Relaxed structures: Pd(111) on LaInO3(100) (orthorhombic perovskite structure)

The metal film is strained to fit the substrate, and the learned potential PET-MAD placed it. DFT then relaxed the substrate's upper half and the film's two nearest planes, with the rest of the film rigid.

The substrate's slab alone (16 In, 16 La and 48 O atoms), relaxed in r2SCAN+rVV10:
80
Lattice="0 5.7177 0 -16.4382 0 0 0 0 30.3234" pbc="T T F"
O -16.298 1.949 5.5
O -12.473 1.949 5.5
O -8.079 1.949 5.5
O -4.254 1.949 5.5
O -14.385 5.07 6.036
O -6.166 5.07 6.036
La -10.276 2.728 6.146
La -2.057 2.728 6.146
In -16.324 0.088 6.436
In -12.447 0.088 6.436
In -8.105 0.088 6.436
In -4.227 0.088 6.436
O -10.276 0.398 6.503
O -2.057 0.398 6.503
La -14.386 2.8 6.546
La -6.167 2.8 6.546
O -11.851 4.03 7.494
O -8.699 4.03 7.493
O -3.632 4.03 7.494
O -0.48 4.03 7.493
O -15.976 1.063 8.28
O -12.79 1.062 8.282
O -7.757 1.063 8.28
O -4.57 1.062 8.282
O -14.384 3.534 9.017
O -6.165 3.534 9.017
La -10.275 5.594 8.975
La -2.056 5.594 8.975
In -16.404 2.884 9.303
In -12.365 2.883 9.303
In -8.184 2.884 9.303
In -4.146 2.883 9.303
O -10.274 2.26 9.425
O -2.055 2.26 9.425
La -14.384 0.092 9.751
La -6.165 0.092 9.751
O -11.841 4.599 10.513
O -8.707 4.599 10.513
O -3.622 4.599 10.513
O -0.487 4.599 10.513
O -15.951 1.74 11.127
O -12.816 1.74 11.127
O -7.732 1.74 11.127
O -4.597 1.74 11.127
La -10.274 2.95 11.889
La -2.055 2.95 11.889
O -14.384 5.118 12.215
O -6.165 5.118 12.215
In -12.294 0.024 12.337
In -8.255 0.024 12.337
In -4.075 0.024 12.337
In -0.036 0.024 12.337
O -10.275 0.674 12.623
O -2.056 0.674 12.623
La -14.386 2.735 12.666
La -6.167 2.735 12.666
O -11.865 3.923 13.36
O -8.678 3.92 13.357
O -3.646 3.923 13.36
O -0.459 3.92 13.357
O -15.961 1.171 14.145
O -12.809 1.171 14.146
O -7.742 1.171 14.145
O -4.59 1.171 14.146
O -14.386 3.256 15.138
O -6.167 3.256 15.138
La -10.278 5.659 15.092
La -2.059 5.659 15.092
In -12.215 2.947 15.204
In -8.338 2.947 15.203
In -3.996 2.947 15.204
In -0.119 2.947 15.203
La -14.386 5.587 15.493
La -6.167 5.587 15.493
O -10.277 2.211 15.603
O -2.057 2.211 15.603
O -12.19 4.809 16.14
O -8.364 4.808 16.139
O -3.97 4.809 16.14
O -0.145 4.808 16.139

The strained film alone (56 Pd atoms), relaxed in r2SCAN+rVV10:
56
Lattice="0 5.7177 0 -16.4382 0 0 0 0 30.3234" pbc="T T F"
Pd -8.258 1.2 18.35
Pd -1.213 2.017 18.35
Pd -10.606 2.834 18.35
Pd -15.303 3.242 18.35
Pd -3.561 3.651 18.35
Pd -8.258 4.059 18.35
Pd -1.213 4.876 18.35
Pd -10.606 5.693 18.35
Pd -15.303 0.384 18.35
Pd -3.561 0.792 18.35
Pd -12.954 1.609 18.35
Pd -5.91 2.426 18.35
Pd -12.954 4.468 18.35
Pd -5.909 5.285 18.35
Pd -13.649 0.087 20.567
Pd -1.908 0.496 20.567
Pd -6.604 0.904 20.567
Pd -11.301 1.313 20.567
Pd -15.998 1.721 20.567
Pd -4.256 2.129 20.567
Pd -8.953 2.538 20.567
Pd -13.649 2.946 20.567
Pd -1.908 3.355 20.567
Pd -6.604 3.763 20.567
Pd -11.301 4.171 20.567
Pd -15.998 4.58 20.567
Pd -4.256 4.988 20.567
Pd -8.953 5.397 20.567
Pd -0.272 0.234 22.762
Pd -4.968 0.643 22.762
Pd -9.665 1.051 22.762
Pd -14.362 1.459 22.762
Pd -2.62 1.868 22.762
Pd -7.317 2.276 22.762
Pd -12.013 2.685 22.762
Pd -0.272 3.093 22.762
Pd -4.968 3.502 22.762
Pd -9.665 3.91 22.762
Pd -14.362 4.318 22.762
Pd -2.62 4.727 22.762
Pd -7.317 5.135 22.762
Pd -12.013 5.543 22.762
Pd -15.144 0.098 25.009
Pd -3.403 0.506 25.009
Pd -8.099 0.915 25.009
Pd -12.796 1.323 25.009
Pd -1.054 1.732 25.009
Pd -5.751 2.14 25.009
Pd -10.448 2.549 25.009
Pd -15.144 2.957 25.009
Pd -3.403 3.365 25.009
Pd -8.099 3.774 25.009
Pd -12.796 4.182 25.009
Pd -1.054 4.591 25.009
Pd -5.751 4.999 25.009
Pd -10.448 5.407 25.009
